Relaxed surfaces of Cu2Al2SeS3 (C2)

Miller indices refer to the conventional cell with roughly a = 11.9 Å, b = 5.4 Å, c = 5.4 Å, beta = 116.5°. A slab's termination, or an adsorbate's site, needn't be the most stable one. Unless it was free, the lattice is the bulk crystal's, which may come from another functional.

A (110) slab (10 Al, 10 Cu, 15 S and 5 Se atoms), relaxed in r2SCAN with the first 16 atoms held:
40
Lattice="5.4217 0 0 -2.674 5.9536 0 0 0 37.5809" pbc="T T F"
S 2.711 4.305 14.231
Cu 1.254 0.203 14.79
S -0.094 1.975 15.495
Cu 1.42 3.669 16.058
Se 0 5.566 16.705
Al 4.073 1.439 17.313
S 2.768 3.198 17.905
Al -1.399 4.985 18.541
S -0.037 0.807 19.048
Cu 1.254 2.659 19.608
S -0.094 4.43 20.312
Cu 4.094 0.171 20.876
Se 2.674 2.068 21.523
Al -1.349 3.895 22.131
S 2.768 5.654 22.723
Al 1.275 1.487 23.358
Se -0.024 0.677 7.076
S 0.03 4.296 8.242
Al 0.951 2.303 8.352
Al 4.041 0.035 8.872
S 2.782 1.871 9.531
Cu -1.378 3.751 9.968
S 2.668 5.474 10.697
Cu 1.4 1.219 11.229
Se -0.005 3.107 11.901
Al 1.393 4.943 12.502
S 2.729 0.736 13.098
Al 4.005 2.516 13.727
S -0.037 3.262 23.878
Cu 1.253 5.1 24.381
S 2.624 0.912 25.094
Cu 4.104 2.596 25.693
Se 2.678 4.488 26.268
Al 1.355 0.337 26.892
S 0.059 2.122 27.477
Al 1.371 3.879 28.199
S 0.085 5.755 28.617
Cu 3.731 1.949 28.847
Cu -1.467 4.578 29.518
S 2.39 3.251 30.066

A (20-1) slab (10 Al, 10 Cu, 15 S and 5 Se atoms), relaxed in r2SCAN with the first 16 atoms held:
40
Lattice="5.4072 0 0 -2.7036 5.9737 0 0 0 37.4433" pbc="T T F"
S 4.14 2.396 14.155
Cu 0.005 0.587 14.923
S 1.369 4.727 15.427
Cu 2.708 2.893 15.931
S 1.436 1.084 16.698
Al 0.11 5.323 17.213
Se -1.262 3.48 17.834
Al 0.11 1.637 18.454
S 1.436 5.876 18.969
Cu 2.708 4.067 19.737
S 1.369 2.233 20.241
Cu 2.708 0.4 20.745
S -1.267 4.564 21.512
Al 0.11 2.83 22.027
Se 4.146 0.986 22.648
Al 2.813 5.116 23.268
S 4.14 0.039 7.191
Se 1.361 2.383 8.043
Al 2.386 4.445 8.331
Al 2.801 0.674 8.82
S -1.176 4.822 9.501
Cu 0.128 2.984 10.048
S 4.083 1.249 10.633
Cu 2.682 5.369 11.087
S 1.436 3.569 11.877
Al 2.813 1.835 12.407
Se 1.412 0.002 13.028
Al 0.101 4.136 13.636
S 1.432 3.385 23.796
Cu 2.699 1.594 24.521
S -1.305 5.735 25.028
Cu 0.019 3.918 25.552
S 4.135 2.13 26.242
Al 0.108 0.409 26.777
Se 1.478 4.503 27.422
Al 2.926 2.686 28.114
S 1.536 0.876 28.506
Cu -0.347 4.719 28.905
Cu 0.02 2.044 29.471
S 3.82 3.292 30.056
